Relaxed structures from a DFT study of interstitial H near the interface of SiO2 on the polar faces of 4H-SiC

They can include metastable forms and reference structures, such as a clean host or a free molecule. Learned potentials proposed many of the starting structures, and made any amorphous part.

A periodic cell (C91H9O63Si120, charge +1), relaxed in r2SCAN:
283
Lattice="11.0972 0 0 -0.4268 11.089 0 -0.8096 0.6209 25.9901" pbc="T T T"
C 4.065 4.644 0.487
C 4.93 1.649 0.637
C 1.016 5.537 0.604
C 3.199 7.672 0.609
C 7.944 1.042 0.722
C 1.898 2.362 0.737
C 6.159 6.873 0.686
C 8.274 9.037 0.693
C 2.331 10.568 0.74
C 10.843 0.129 0.754
C 9.979 3.036 0.776
C 7.039 3.898 0.763
C 9.191 6.08 0.799
C 0.182 8.364 0.784
C 5.308 9.835 0.771
Si 2.827 5.92 1.137
Si 3.637 2.91 1.23
Si 6.591 2.185 1.343
Si 5.745 5.14 1.285
Si 7.848 7.333 1.344
Si 4.894 8.11 1.327
Si 1.907 8.839 1.336
Si 7.029 10.323 1.267
Si 1.463 0.621 1.381
Si 8.729 4.336 1.392
Si -0.258 6.697 1.411
Si 9.968 9.529 1.377
Si 4.041 11.057 1.357
Si 9.6 1.333 1.5
Si 0.523 3.271 1.461
H 0.88 4.829 1.482
C 3.617 2.896 3.149
C 2.743 5.843 3.091
C 6.592 2.152 3.226
C 5.726 5.112 3.182
C 7.875 7.319 3.224
C 4.878 8.075 3.206
C 1.907 8.808 3.22
C 7.03 10.311 3.185
C 4.034 11.039 3.233
C 1.466 0.659 3.256
C 9.591 1.378 3.329
C 0.606 3.572 3.271
C 8.73 4.356 3.253
C -0.216 6.572 3.257
C 9.996 9.522 3.254
Si 5.309 3.388 3.84
Si 2.348 4.121 3.812
Si 4.448 6.343 3.816
Si 1.499 7.076 3.841
Si 6.589 8.571 3.837
Si 6.169 0.429 3.861
Si 3.186 1.175 3.858
Si 8.29 2.631 3.893
Si 10.432 4.846 3.883
Si 7.432 5.598 3.854
Si 9.577 7.804 3.887
Si 3.608 9.309 3.864
Si 0.617 10.017 3.884
Si 8.715 10.741 3.907
Si 0.196 1.855 3.952
C 6.168 0.416 5.749
C 5.31 3.38 5.735
C 2.338 4.125 5.717
C 7.439 5.595 5.739
C 4.45 6.342 5.716
C 1.492 7.072 5.733
C 6.588 8.564 5.731
C 3.181 1.171 5.754
C 0.196 1.888 5.805
C 8.295 2.63 5.766
C 10.443 4.849 5.755
C 9.584 7.804 5.763
C 3.606 9.303 5.753
C 0.62 10.026 5.771
C 8.72 10.751 5.78
Si 1.483 0.662 6.414
Si 9.57 1.391 6.399
Si 6.582 2.137 6.382
Si 3.61 2.892 6.386
Si 0.637 3.628 6.383
Si 8.725 4.361 6.374
Si 5.726 5.11 6.362
Si 2.76 5.844 6.38
Si -0.216 6.578 6.372
Si 7.863 7.326 6.366
Si 4.882 8.066 6.372
Si 1.908 8.796 6.392
Si 10.008 9.529 6.405
Si 7.011 10.275 6.402
Si 4.036 11.025 6.394
C 8.731 4.359 8.245
C 5.725 5.112 8.24
C -0.213 6.581 8.243
C 7.861 7.333 8.237
C 1.478 0.669 8.294
C 9.573 1.391 8.262
C 6.579 2.128 8.259
C 3.611 2.887 8.281
C 0.642 3.629 8.255
C 2.757 5.841 8.274
C 4.885 8.063 8.263
C 1.906 8.796 8.277
C 10.01 9.535 8.283
C 7.012 10.28 8.288
C 4.033 11.021 8.285
Si 6.991 3.86 8.843
Si 9.161 6.115 8.833
Si 7.87 0.918 8.925
Si 4.88 1.653 8.944
Si 1.908 2.402 8.93
Si 10.037 3.108 8.858
Si 4.032 4.609 8.922
Si 1.052 5.347 8.916
Si 6.163 6.832 8.895
Si 3.187 7.565 8.921
Si 0.197 8.301 8.908
Si 8.294 9.046 8.912
Si 5.306 9.784 8.928
Si 2.331 10.522 8.923
Si -0.666 11.266 8.917
C 10.05 3.097 10.716
C 6.984 3.85 10.691
C 9.161 6.121 10.68
C 7.876 0.923 10.831
C 1.906 2.41 10.833
C 4.036 4.61 10.826
C 1.05 5.344 10.823
C 6.165 6.831 10.789
C 3.191 7.568 10.825
C 0.192 8.296 10.795
C 8.294 9.046 10.803
C 5.308 9.784 10.829
C 2.325 10.524 10.807
C -0.67 11.275 10.805
C 4.878 1.652 10.87
Si 8.73 4.356 11.115
Si 1.471 0.676 11.42
Si 5.77 5.094 11.4
Si -0.259 6.562 11.409
Si 7.88 7.3 11.401
Si 1.895 8.799 11.43
Si 10.012 9.543 11.409
Si 9.585 1.427 11.464
Si 6.604 2.165 11.461
Si 3.599 2.902 11.509
Si 0.602 3.623 11.467
Si 2.763 5.845 11.465
Si 4.9 8.061 11.475
Si 7.018 10.28 11.452
Si 4.02 10.999 11.489
C 8.737 4.34 12.838
C 1.475 0.678 13.275
C 5.813 5.081 13.279
C -0.287 6.535 13.31
C 7.899 7.272 13.297
C 1.876 8.797 13.303
C 10.015 9.559 13.277
C 7.019 10.28 13.339
C 9.583 1.454 13.44
C 6.617 2.177 13.392
C 0.563 3.627 13.418
C 2.781 5.859 13.369
C 4.918 8.055 13.416
C 4.018 10.981 13.408
C 3.581 2.921 13.469
Si 7.634 5.439 13.814
Si 8.353 2.88 13.896
Si 10.193 4.794 13.867
Si 4.552 6.299 13.937
Si 1.419 7.073 13.91
Si 9.594 7.816 13.864
Si 0.617 10.046 13.9
Si 8.728 10.779 13.944
Si 6.167 0.428 13.976
Si 3.162 1.148 13.973
Si 0.225 1.875 14.005
Si 5.346 3.413 13.974
Si 6.661 8.528 13.98
Si 3.555 9.216 14.044
Si 2.245 4.196 14.054
C 8.717 4.408 15.163
H 1.258 7.147 15.357
O 9.537 7.951 15.495
O 0.671 10.214 15.546
O 6.053 0.435 15.591
O 2.959 1.029 15.605
O 5.508 3.622 15.606
O 4.789 6.162 15.566
O 6.988 8.569 15.613
O 8.733 10.526 15.576
O 0.43 1.662 15.666
O 1.993 4.48 15.671
O 3.325 8.942 15.661
Si 8.487 9.015 16.148
Si 1.532 0.548 16.234
H 8.696 4.449 16.249
Si 5.184 4.911 16.535
H 10.402 1.75 17.102
Si 2.398 5.131 17.109
O 2.441 6.747 17.108
Si 3.08 8.243 17.122
Si 6.22 0.748 17.153
O 7.444 1.789 17.318
O 3.878 4.564 17.424
O 6.275 5.279 17.664
O 8.758 8.97 17.716
O 4.883 1.453 17.759
O 4.545 8.175 17.79
O 1.224 11.507 17.836
O 6.083 10.406 17.872
O 10.012 1.527 17.959
O 2.093 9.105 18.076
O 1.497 4.576 18.337
Si 8.604 2.156 18.383
O 8.727 3.777 18.521
Si 5.581 9.065 18.638
O 8.955 6.488 18.703
Si 8.393 7.992 18.947
Si 1.48 10.327 18.945
O 6.782 8.067 19.055
Si 4.558 2.215 19.156
O 2.993 2.594 19.292
Si 5.882 5.041 19.26
O 5.487 3.486 19.428
Si 8.701 5.082 19.483
Si 1.882 3.696 19.655
H 4.833 5.938 19.735
O 0.066 10.019 19.657
O 8.156 1.456 19.778
O 4.852 9.551 19.984
O 7.23 5.234 20.141
O 0.527 2.995 20.207
O 2.503 10.67 20.178
O 4.972 1.163 20.306
O 9.049 8.589 20.289
O 9.8 4.877 20.648
Si 4.058 10.762 20.669
Si 10.09 9.7 20.818
O 2.434 4.648 20.882
Si 8.668 1.173 21.274
Si -0.521 3.608 21.291
O 9.254 10.993 21.322
O 9.516 2.484 21.738
O 1.072 6.716 21.754
O -0.23 9.039 22.089
O 7.353 0.938 22.219
Si 1.65 5.252 22.166
O 4.519 10.659 22.225
O 0.4 4.236 22.501
Si 0.216 7.653 22.752
Si 5.62 11.52 23.055
O 10.004 6.791 23.222
O 2.522 5.51 23.514
O 5.215 1.56 23.834
O 8.832 4.464 24.118
O 1.149 7.918 24.066
O 4.136 3.711 24.217
O 9.767 2.036 24.313
O 5.087 6.003 24.299
O 3.948 8.201 24.252
O 6.693 8.247 24.274
O 2.393 10.138 24.307
O 8.713 10.377 24.329
O 6.16 10.655 24.303
O 0.001 11.247 24.331
O 2.612 1.613 24.366
Si 9.589 5.878 24.466
Si 3.689 5.185 24.585
Si 4.079 2.215 24.738
Si 2.458 8.587 24.745
Si 5.328 7.526 24.804
Si 7.316 9.678 24.826
Si 1.505 11.336 24.884
Si 9.632 11.626 24.874
Si 8.78 3.105 25.025
O 7.433 2.137 25.315
O 8.573 6.79 25.345
O -0.119 5.588 25.353
H 0.969 2.987 25.638
H 6.257 4.507 25.658
H -0.651 8.929 25.68
H 4.47 10.464 25.669

A periodic cell (C91H9O63Si120, charge +1), relaxed in r2SCAN:
283
Lattice="11.0972 0 0 -0.4268 11.089 0 -0.8096 0.6209 25.9901" pbc="T T T"
C 4.054 4.627 0.496
C 4.921 1.628 0.641
C 3.162 7.615 0.621
C 10.844 0.105 0.746
C 7.945 1.031 0.72
C 1.885 2.362 0.731
C 9.972 3.037 0.744
C 0.957 5.292 0.704
C 6.149 6.857 0.691
C 8.268 9.022 0.69
C 2.313 10.548 0.745
C 7.018 3.883 0.768
C 9.171 6.061 0.799
C 0.176 8.283 0.792
C 5.295 9.809 0.772
Si 2.755 5.846 1.148
Si 3.625 2.895 1.219
Si 0.561 3.537 1.231
Si 6.585 2.168 1.338
Si 5.729 5.128 1.285
Si 7.843 7.319 1.339
Si 4.871 8.079 1.322
Si 1.89 8.809 1.333
Si 7.024 10.313 1.256
Si 1.454 0.641 1.358
Si 8.716 4.319 1.373
Si -0.242 6.584 1.417
Si 9.974 9.493 1.363
Si 4.027 11.034 1.351
Si 9.621 1.35 1.468
H 1.126 4.524 2.791
C 2.747 5.829 3.129
C 1.477 0.672 3.242
C 6.596 2.145 3.227
C 3.628 2.885 3.158
C 0.592 3.651 3.22
C 8.713 4.357 3.249
C 5.721 5.11 3.189
C 7.872 7.32 3.224
C 4.877 8.072 3.208
C 1.903 8.8 3.224
C 10 9.524 3.246
C 7.037 10.317 3.18
C 4.035 11.03 3.232
C 9.616 1.407 3.308
C -0.227 6.568 3.278
Si 5.328 3.383 3.845
Si 4.457 6.349 3.826
Si 6.593 8.575 3.833
Si 6.171 0.425 3.858
Si 3.195 1.164 3.859
Si 0.225 1.869 3.908
Si 8.294 2.633 3.887
Si 2.466 4.12 3.905
Si 10.375 4.875 3.914
Si 7.424 5.602 3.853
Si 1.491 7.075 3.86
Si 9.575 7.812 3.884
Si 3.606 9.303 3.864
Si 0.617 10.021 3.876
Si 8.73 10.755 3.891
C 6.171 0.418 5.749
C 5.315 3.381 5.743
C 7.44 5.599 5.742
C 4.454 6.346 5.727
C 1.491 7.075 5.749
C 6.591 8.569 5.731
C 3.188 1.173 5.757
C 0.208 1.913 5.769
C 8.297 2.635 5.763
C 2.352 4.126 5.759
C 10.436 4.854 5.772
C 9.584 7.812 5.764
C 3.607 9.304 5.756
C 0.622 10.035 5.767
C 8.727 10.762 5.769
Si 1.487 0.672 6.405
Si 9.578 1.402 6.384
Si 6.588 2.136 6.384
Si 3.627 2.882 6.409
Si 0.634 3.635 6.391
Si 8.718 4.363 6.384
Si 5.73 5.114 6.37
Si 2.768 5.861 6.401
Si -0.22 6.588 6.382
Si 7.864 7.332 6.368
Si 4.887 8.072 6.377
Si 1.908 8.804 6.396
Si 10.011 9.537 6.401
Si 7.017 10.281 6.398
Si 4.041 11.024 6.396
C 5.727 5.116 8.247
C 7.862 7.337 8.239
C 1.479 0.678 8.288
C 9.582 1.399 8.253
C 6.583 2.131 8.262
C 3.616 2.889 8.294
C 0.645 3.634 8.259
C 8.73 4.362 8.252
C 2.76 5.848 8.287
C -0.213 6.587 8.251
C 4.888 8.069 8.267
C 1.907 8.803 8.28
C 10.012 9.541 8.281
C 7.017 10.285 8.286
C 4.036 11.025 8.288
Si 6.992 3.862 8.85
Si 9.161 6.12 8.839
Si 7.877 0.923 8.923
Si 1.91 2.406 8.935
Si 10.038 3.112 8.861
Si 4.036 4.614 8.932
Si 1.052 5.354 8.923
Si 6.165 6.837 8.9
Si 3.19 7.575 8.929
Si 0.198 8.308 8.912
Si 8.297 9.051 8.912
Si 5.311 9.789 8.931
Si 2.332 10.529 8.923
Si -0.663 11.272 8.915
Si 4.887 1.654 8.953
C 10.051 3.101 10.718
C 6.984 3.854 10.697
C 9.161 6.125 10.684
C 7.88 0.928 10.83
C 1.907 2.416 10.836
C 4.038 4.615 10.833
C 1.051 5.349 10.827
C 6.166 6.835 10.793
C 3.193 7.574 10.829
C 0.193 8.301 10.798
C 8.296 9.051 10.803
C 5.31 9.789 10.831
C 2.327 10.531 10.808
C -0.668 11.28 10.803
C 4.881 1.655 10.875
Si 8.732 4.36 11.119
Si 1.472 0.681 11.422
Si 5.772 5.099 11.406
Si -0.258 6.568 11.413
Si 7.881 7.305 11.405
Si 1.896 8.806 11.433
Si 10.013 9.549 11.411
Si 9.587 1.431 11.467
Si 6.607 2.169 11.466
Si 3.601 2.906 11.514
Si 0.603 3.628 11.471
Si 2.764 5.85 11.47
Si 4.902 8.066 11.479
Si 7.021 10.285 11.454
Si 4.022 11.003 11.492
C 8.739 4.344 12.841
C 1.476 0.683 13.276
C 5.815 5.086 13.284
C -0.286 6.54 13.313
C 7.9 7.277 13.299
C 1.877 8.802 13.305
C 10.016 9.565 13.278
C 7.021 10.285 13.34
C 9.584 1.458 13.442
C 6.62 2.181 13.396
C 0.565 3.631 13.421
C 2.782 5.864 13.373
C 4.919 8.06 13.419
C 4.018 10.985 13.409
C 3.583 2.925 13.472
Si 7.636 5.444 13.818
Si 8.355 2.884 13.901
Si 10.195 4.799 13.87
Si 4.554 6.304 13.941
Si 1.42 7.079 13.914
Si 9.595 7.822 13.867
Si 0.617 10.051 13.902
Si 8.729 10.784 13.947
Si 6.167 0.432 13.978
Si 3.163 1.152 13.976
Si 0.226 1.879 14.008
Si 5.347 3.417 13.979
Si 6.662 8.533 13.982
Si 3.555 9.221 14.048
Si 2.246 4.2 14.058
C 8.719 4.413 15.167
H 1.258 7.154 15.36
O 9.538 7.957 15.497
O 0.67 10.22 15.547
O 6.048 0.434 15.592
O 2.959 1.033 15.607
O 5.509 3.627 15.61
O 4.79 6.166 15.57
O 6.988 8.573 15.614
O 8.733 10.529 15.578
O 0.431 1.667 15.668
O 1.991 4.483 15.673
O 3.323 8.944 15.663
Si 1.532 0.552 16.238
Si 8.486 9.019 16.151
H 8.699 4.454 16.253
Si 5.183 4.915 16.54
H 10.4 1.754 17.11
Si 2.395 5.133 17.113
O 2.437 6.749 17.108
Si 3.076 8.245 17.125
Si 6.217 0.746 17.155
O 7.442 1.787 17.314
O 3.876 4.568 17.425
O 6.274 5.283 17.668
O 8.755 8.97 17.718
O 4.881 1.45 17.761
O 4.541 8.175 17.792
O 1.224 11.512 17.838
O 6.081 10.404 17.872
O 10.008 1.525 17.965
O 2.088 9.108 18.075
O 1.494 4.577 18.338
Si 8.597 2.155 18.384
O 8.72 3.776 18.518
Si 5.577 9.064 18.64
O 8.95 6.485 18.699
Si 8.389 7.989 18.947
Si 1.474 10.328 18.947
O 6.777 8.064 19.054
Si 4.557 2.214 19.158
O 2.993 2.598 19.292
Si 5.883 5.039 19.265
O 5.491 3.482 19.425
Si 8.701 5.08 19.481
Si 1.879 3.696 19.658
H 4.831 5.933 19.74
O 0.057 10.022 19.652
O 8.142 1.454 19.776
O 4.847 9.551 19.984
O 7.23 5.233 20.144
O 0.526 2.989 20.205
O 2.497 10.669 20.179
O 4.967 1.162 20.309
O 9.045 8.585 20.287
O 9.803 4.873 20.641
Si 4.052 10.76 20.672
Si 10.084 9.699 20.815
O 2.427 4.649 20.885
Si 8.658 1.17 21.272
Si -0.524 3.602 21.289
O 9.244 10.991 21.315
O 9.509 2.48 21.729
O 1.048 6.705 21.753
O -0.234 9.04 22.081
O 7.346 0.933 22.217
Si 1.639 5.249 22.17
O 4.511 10.654 22.228
O 0.395 4.225 22.501
Si 0.184 7.644 22.746
Si 5.615 11.514 23.057
O 9.952 6.8 23.19
O 2.517 5.513 23.512
O 5.212 1.558 23.832
O 8.801 4.457 24.078
O 1.119 7.907 24.057
O 4.1 3.694 24.221
O 9.741 2.022 24.305
O 5.079 5.979 24.309
O 3.924 8.166 24.264
O 6.672 8.235 24.273
O 2.381 10.104 24.326
O 8.705 10.361 24.325
O 6.153 10.647 24.304
O -0.007 11.237 24.322
O 2.611 1.578 24.364
Si 9.57 5.871 24.441
Si 3.673 5.172 24.59
Si 4.068 2.196 24.738
Si 5.314 7.506 24.808
Si 2.429 8.548 24.753
Si 7.308 9.663 24.822
Si 1.493 11.308 24.887
Si 9.622 11.616 24.866
Si 8.754 3.108 25.003
O 7.412 2.131 25.309
O -0.111 5.626 25.265
O 8.549 6.762 25.344
H 1.03 2.968 25.622
H 6.237 4.494 25.663
H -0.65 8.858 25.686
H 4.456 10.441 25.669

A periodic cell (C91H9O63Si120, charge +1), relaxed in r2SCAN:
283
Lattice="11.0972 0 0 -0.4268 11.089 0 -0.8096 0.6209 25.9901" pbc="T T T"
C 4.079 4.624 0.385
C 3.177 7.651 0.527
C 4.929 1.647 0.629
C 0.947 5.295 0.617
Si 2.743 5.866 0.566
C 10.846 0.121 0.746
C 7.951 1.05 0.723
C 1.878 2.384 0.736
C 6.16 6.872 0.657
C 8.276 9.034 0.685
C 2.317 10.561 0.727
C 10.004 3.064 0.763
C 7.02 3.9 0.764
C 9.182 6.069 0.794
C 0.176 8.297 0.774
C 5.296 9.819 0.764
Si 3.611 2.893 1.208
Si 6.59 2.184 1.344
Si 5.738 5.153 1.267
Si 7.856 7.33 1.335
Si 4.888 8.084 1.307
Si 1.88 8.824 1.311
Si 7.03 10.327 1.256
Si 4.029 11.049 1.347
Si 1.453 0.661 1.364
Si 0.603 3.576 1.364
Si 8.731 4.324 1.38
Si -0.227 6.597 1.404
Si 9.977 9.511 1.364
Si 9.627 1.373 1.479
H 2.705 5.82 2.3
C 3.611 2.915 3.143
C 1.466 0.673 3.243
C 6.587 2.16 3.226
C 0.618 3.62 3.245
C 8.731 4.363 3.249
C 5.712 5.122 3.172
C 7.869 7.323 3.216
C 4.868 8.07 3.194
C 1.905 8.802 3.206
C 9.997 9.526 3.243
C 7.029 10.318 3.176
C 4.03 11.041 3.224
C 9.595 1.394 3.314
C -0.216 6.574 3.263
C 2.742 5.847 3.404
Si 3.182 1.181 3.847
Si 5.303 3.394 3.839
Si 7.435 5.599 3.845
Si 6.589 8.58 3.826
Si 6.167 0.435 3.855
Si 0.201 1.898 3.911
Si 8.293 2.638 3.885
Si 2.323 4.082 3.89
Si 10.44 4.849 3.889
Si 4.487 6.36 3.882
Si 1.456 7.112 3.914
Si 9.575 7.809 3.876
Si 3.602 9.312 3.858
Si 0.615 10.034 3.869
Si 8.721 10.757 3.89
C 6.165 0.422 5.745
C 3.182 1.178 5.75
C 5.305 3.388 5.739
C 7.436 5.598 5.736
C 6.584 8.57 5.725
C 0.195 1.902 5.784
C 8.292 2.636 5.762
C 2.334 4.114 5.771
C 10.441 4.855 5.766
C 4.462 6.352 5.76
C 1.477 7.089 5.781
C 9.579 7.809 5.758
C 3.602 9.305 5.753
C 0.619 10.034 5.763
C 8.72 10.759 5.769
Si 1.477 0.674 6.402
Si 9.573 1.399 6.387
Si 6.582 2.142 6.379
Si 3.613 2.888 6.406
Si 0.627 3.627 6.401
Si 8.723 4.364 6.375
Si 5.732 5.111 6.379
Si 2.757 5.849 6.405
Si -0.231 6.583 6.391
Si 7.858 7.331 6.362
Si 4.885 8.079 6.388
Si 1.903 8.813 6.408
Si 10.006 9.536 6.397
Si 7.012 10.283 6.395
Si 4.034 11.03 6.391
C 8.726 4.362 8.249
C 7.857 7.337 8.236
C 1.475 0.676 8.289
C 9.573 1.396 8.256
C 6.578 2.131 8.259
C 3.612 2.887 8.295
C 0.635 3.632 8.269
C 5.725 5.114 8.253
C 2.755 5.847 8.291
C -0.222 6.586 8.257
C 4.884 8.072 8.274
C 1.904 8.806 8.288
C 10.008 9.54 8.278
C 7.011 10.284 8.284
C 4.031 11.026 8.286
Si 6.99 3.86 8.85
Si 9.154 6.118 8.84
Si 7.871 0.922 8.922
Si 1.905 2.405 8.936
Si 10.031 3.11 8.863
Si 4.031 4.612 8.932
Si 1.046 5.351 8.926
Si 6.161 6.836 8.9
Si 3.185 7.574 8.931
Si 0.192 8.307 8.913
Si 8.293 9.05 8.909
Si 5.306 9.791 8.932
Si 2.328 10.531 8.926
Si -0.668 11.271 8.914
Si 4.882 1.655 8.95
C 10.045 3.098 10.721
C 6.981 3.851 10.698
C 9.155 6.122 10.685
C 7.875 0.925 10.831
C 1.903 2.413 10.837
C 4.034 4.613 10.834
C 1.046 5.347 10.83
C 6.162 6.834 10.794
C 3.189 7.573 10.831
C 0.189 8.3 10.799
C 8.292 9.048 10.802
C 5.306 9.789 10.832
C 2.323 10.53 10.81
C -0.672 11.278 10.804
C 4.878 1.653 10.874
Si 8.727 4.358 11.121
Si 1.468 0.679 11.423
Si 5.768 5.096 11.406
Si -0.263 6.565 11.413
Si 7.877 7.303 11.405
Si 1.892 8.804 11.433
Si 10.009 9.547 11.41
Si 9.582 1.429 11.466
Si 6.603 2.166 11.465
Si 3.598 2.904 11.512
Si 0.598 3.625 11.471
Si 2.76 5.848 11.47
Si 4.898 8.064 11.478
Si 7.017 10.283 11.453
Si 4.018 11.002 11.491
C 8.735 4.342 12.843
C 1.472 0.68 13.278
C 5.812 5.082 13.285
C -0.29 6.537 13.313
C 7.897 7.274 13.3
C 1.874 8.799 13.305
C 10.012 9.562 13.279
C 7.018 10.281 13.34
C 9.58 1.455 13.443
C 6.616 2.178 13.396
C 0.561 3.628 13.421
C 2.779 5.862 13.373
C 4.916 8.057 13.419
C 4.015 10.982 13.409
C 3.58 2.922 13.47
Si 7.632 5.441 13.818
Si 8.351 2.882 13.901
Si 10.191 4.796 13.871
Si 4.55 6.3 13.94
Si 1.416 7.076 13.913
Si 9.592 7.819 13.866
Si 0.614 10.048 13.901
Si 8.725 10.781 13.947
Si 6.164 0.428 13.975
Si 3.16 1.149 13.974
Si 0.222 1.876 14.008
Si 5.344 3.413 13.977
Si 6.659 8.53 13.982
Si 3.552 9.218 14.045
Si 2.244 4.196 14.053
C 8.715 4.41 15.168
H 1.255 7.15 15.359
O 9.536 7.953 15.497
O 0.669 10.215 15.548
O 6.045 0.424 15.589
O 2.958 1.031 15.606
O 5.503 3.62 15.61
O 4.785 6.161 15.57
O 6.986 8.568 15.615
O 8.73 10.526 15.58
O 0.429 1.663 15.669
O 1.993 4.476 15.669
O 3.322 8.939 15.66
Si 1.533 0.548 16.235
Si 8.485 9.014 16.15
H 8.696 4.451 16.254
Si 5.18 4.91 16.538
Si 6.223 0.733 17.15
H 10.401 1.737 17.102
Si 2.393 5.126 17.106
O 2.433 6.742 17.109
Si 3.081 8.235 17.118
O 7.444 1.777 17.306
O 3.874 4.565 17.428
O 6.273 5.272 17.667
O 8.757 8.961 17.718
O 4.887 1.429 17.766
O 4.549 8.158 17.778
O 1.229 11.505 17.835
O 6.094 10.39 17.863
O 10.01 1.512 17.959
O 2.1 9.101 18.075
O 1.486 4.561 18.323
Si 8.6 2.142 18.375
O 8.723 3.763 18.513
Si 5.584 9.05 18.625
O 8.952 6.471 18.695
Si 8.393 7.976 18.943
Si 1.48 10.32 18.94
O 6.782 8.053 19.055
Si 4.558 2.199 19.157
O 2.991 2.579 19.277
Si 5.882 5.027 19.262
O 5.486 3.471 19.425
Si 8.701 5.066 19.476
Si 1.875 3.675 19.635
O 0.059 10.011 19.638
H 4.835 5.923 19.743
O 8.143 1.442 19.767
O 4.841 9.541 19.96
O 7.232 5.217 20.141
O 0.525 2.97 20.192
O 2.495 10.657 20.181
O 4.96 1.153 20.318
O 9.057 8.565 20.285
O 9.804 4.858 20.637
Si 4.054 10.745 20.663
Si 10.09 9.69 20.802
O 2.429 4.632 20.859
Si 8.659 1.154 21.262
Si -0.524 3.583 21.277
O 9.244 10.975 21.304
O 9.513 2.462 21.722
O 1.052 6.686 21.747
Si 1.642 5.225 22.142
O -0.211 9.039 22.068
O 7.346 0.916 22.206
O 4.53 10.615 22.212
O 0.401 4.207 22.486
Si 0.189 7.638 22.726
Si 5.621 11.487 23.045
O 9.945 6.82 23.174
O 2.551 5.474 23.474
O 5.193 1.501 23.828
O 1.167 7.906 24.025
O 8.75 4.469 24.065
O 4.23 3.685 24.163
O 5.118 6.025 24.233
O 3.964 8.225 24.21
O 6.711 8.253 24.249
O 2.379 10.182 24.248
O 9.745 2.055 24.309
O 8.722 10.387 24.32
O 6.166 10.646 24.304
O -0.006 11.279 24.308
O 2.603 1.649 24.368
Si 9.522 5.878 24.407
Si 3.762 5.152 24.494
Si 4.091 2.204 24.73
Si 2.471 8.637 24.659
Si 5.344 7.541 24.77
Si 7.333 9.679 24.82
Si 1.49 11.367 24.872
Si 9.625 11.65 24.869
Si 8.764 3.136 25.024
O -0.164 5.581 25.207
O 7.415 2.158 25.314
O 8.543 6.781 25.336
H 0.979 3.013 25.632
H 6.251 4.501 25.66
H -0.665 8.882 25.668
H 4.466 10.458 25.661
